Relaxed structures: bilayer CuI

The layers stand free in vacuum.

One layer alone (2 Cu and 2 I atoms), relaxed in r2SCAN+rVV10:
4
Lattice="4.0987 0 0 -2.0493 3.5495 0 0 0 25.92" pbc="T T F"
I 0 0 14.653
Cu 0 2.366 15.891
Cu 0 0 17.229
I 0 2.366 18.466
